Relaxed surfaces of ZrVO4 (P2/c)

Miller indices refer to the conventional cell with roughly a = 4.9 Å, b = 5.2 Å, c = 5.1 Å, beta = 97.3°. A slab's termination, or an adsorbate's site, needn't be the most stable one. Unless it was free, the lattice is the bulk crystal's, which may come from another functional.

A (010) slab with H added as an adsorbate (1 H, 32 O, 8 V and 8 Zr atoms, net moment 1 μB), relaxed in r2SCAN+U with the first 16 atoms held:
49
Lattice="5.0218 0 0 1.1864 9.6578 0 0 0 24.4702" pbc="T T F"
O 4.975 1.421 6.248
O 2.948 3.55 6.171
O 5.568 6.249 6.249
O 3.542 8.379 6.171
Zr 1.073 0.153 7.153
V 3.847 2.603 7.24
Zr 1.666 4.982 7.153
V 4.44 7.432 7.241
O 2.664 1.218 7.936
O 3.256 6.047 7.936
O 5.341 3.651 7.951
O 5.934 8.48 7.951
O 0.166 1.255 8.834
O 2.913 3.542 8.775
O 0.759 6.084 8.835
O 3.506 8.37 8.775
V 1.517 2.4 9.361
V 2.106 7.236 9.396
Zr 4.356 4.836 9.759
Zr 4.905 9.642 9.759
O 2.179 1.182 10.526
O 0.912 3.655 10.531
O 2.775 5.979 10.535
O 1.495 8.507 10.536
O 5.283 5.913 11.423
O 4.01 8.586 11.409
O 4.688 1.141 11.476
O 3.429 3.695 11.471
Zr 1.786 4.835 12.167
Zr 2.465 9.629 12.209
V 4.04 2.397 12.56
V 4.687 7.278 12.63
O 2.669 1.29 13.19
O 5.403 3.569 13.247
O 3.188 6.12 13.239
O 1.12 8.371 13.298
O 3.513 8.495 14.026
O 0.182 1.242 14.068
O 2.858 3.649 14.078
O 0.752 6.009 14.053
V 2.223 7.165 14.562
V 1.411 2.546 14.731
Zr 3.66 0.148 14.821
Zr 4.294 4.854 14.784
O 2.514 1.394 15.775
O 0.505 3.527 15.823
O 3.093 6.27 15.777
O 1.053 8.379 15.869
H 1.16 8.229 16.811

A (010) slab with H added as an adsorbate (1 H, 32 O, 8 V and 8 Zr atoms, net moment 1 μB), relaxed in r2SCAN+U with the first 16 atoms held:
49
Lattice="5.0218 0 0 1.1864 9.6578 0 0 0 24.4702" pbc="T T F"
O 4.975 1.421 6.248
O 2.948 3.55 6.171
O 5.568 6.249 6.249
O 3.542 8.379 6.171
Zr 1.073 0.153 7.153
V 3.847 2.603 7.24
Zr 1.666 4.982 7.153
V 4.44 7.432 7.241
O 2.664 1.218 7.936
O 3.256 6.047 7.936
O 5.341 3.651 7.951
O 5.934 8.48 7.951
O 0.166 1.255 8.834
O 2.913 3.542 8.775
O 0.759 6.084 8.835
O 3.506 8.37 8.775
V 1.512 2.407 9.392
V 2.106 7.235 9.391
Zr 4.335 4.824 9.744
Zr 4.93 9.655 9.743
O 2.175 1.159 10.537
O 0.925 3.695 10.52
O 2.761 5.973 10.527
O 1.519 8.525 10.509
O 4.675 1.138 11.442
O 3.438 3.689 11.444
O 4.027 8.529 11.434
O 5.255 5.96 11.462
Zr 1.259 0.022 12.226
Zr 1.852 4.836 12.223
V 4.037 2.398 12.58
V 4.666 7.261 12.568
O 6.036 8.381 13.136
O 2.699 1.281 13.228
O 5.425 3.561 13.197
O 3.235 6.163 13.175
O 0.225 1.163 13.955
O 2.9 3.685 13.98
O 0.798 6.03 14.018
O 3.501 8.468 14.013
V 1.516 2.465 14.623
V 2.271 7.125 14.691
Zr 4.429 4.761 14.813
Zr 5.07 9.548 14.793
O 1.169 8.293 15.725
O 0.472 3.512 15.832
O 3.154 6.169 15.781
O 2.696 1.266 15.895
H 2.618 1.415 16.84

A (010) slab (32 O, 8 V and 8 Zr atoms), relaxed in r2SCAN+U with the first 16 atoms held:
48
Lattice="5.0218 0 0 1.1864 9.6578 0 0 0 24.4702" pbc="T T F"
O 4.975 1.421 6.248
O 2.948 3.55 6.171
O 5.568 6.249 6.249
O 3.542 8.379 6.171
Zr 1.073 0.153 7.153
V 3.847 2.603 7.24
Zr 1.666 4.982 7.153
V 4.44 7.432 7.241
O 2.664 1.218 7.936
O 3.256 6.047 7.936
O 5.341 3.651 7.951
O 5.934 8.48 7.951
O 0.166 1.255 8.834
O 2.913 3.542 8.775
O 0.759 6.084 8.835
O 3.506 8.37 8.775
V 1.513 2.406 9.392
V 2.106 7.235 9.392
Zr 4.335 4.824 9.743
Zr 4.929 9.653 9.743
O 2.174 1.15 10.531
O 0.923 3.697 10.509
O 2.766 5.979 10.531
O 1.517 8.527 10.509
O 3.427 3.688 11.438
O 4.021 8.517 11.438
O 4.679 1.141 11.459
O 5.271 5.969 11.46
Zr 1.267 0.014 12.227
Zr 1.86 4.843 12.228
V 4.09 2.431 12.576
V 4.684 7.26 12.577
O 5.433 3.585 13.133
O 6.027 8.414 13.133
O 2.693 1.295 13.197
O 3.285 6.124 13.197
O 0.264 1.187 14.017
O 2.937 3.62 14.033
O 0.856 6.016 14.017
O 3.533 8.449 14.033
V 1.755 2.236 14.73
V 2.349 7.064 14.73
Zr 4.527 4.687 14.815
Zr 5.121 9.516 14.815
O 0.626 3.419 15.719
O 1.22 8.248 15.718
O 2.651 1.288 15.801
O 3.244 6.117 15.8
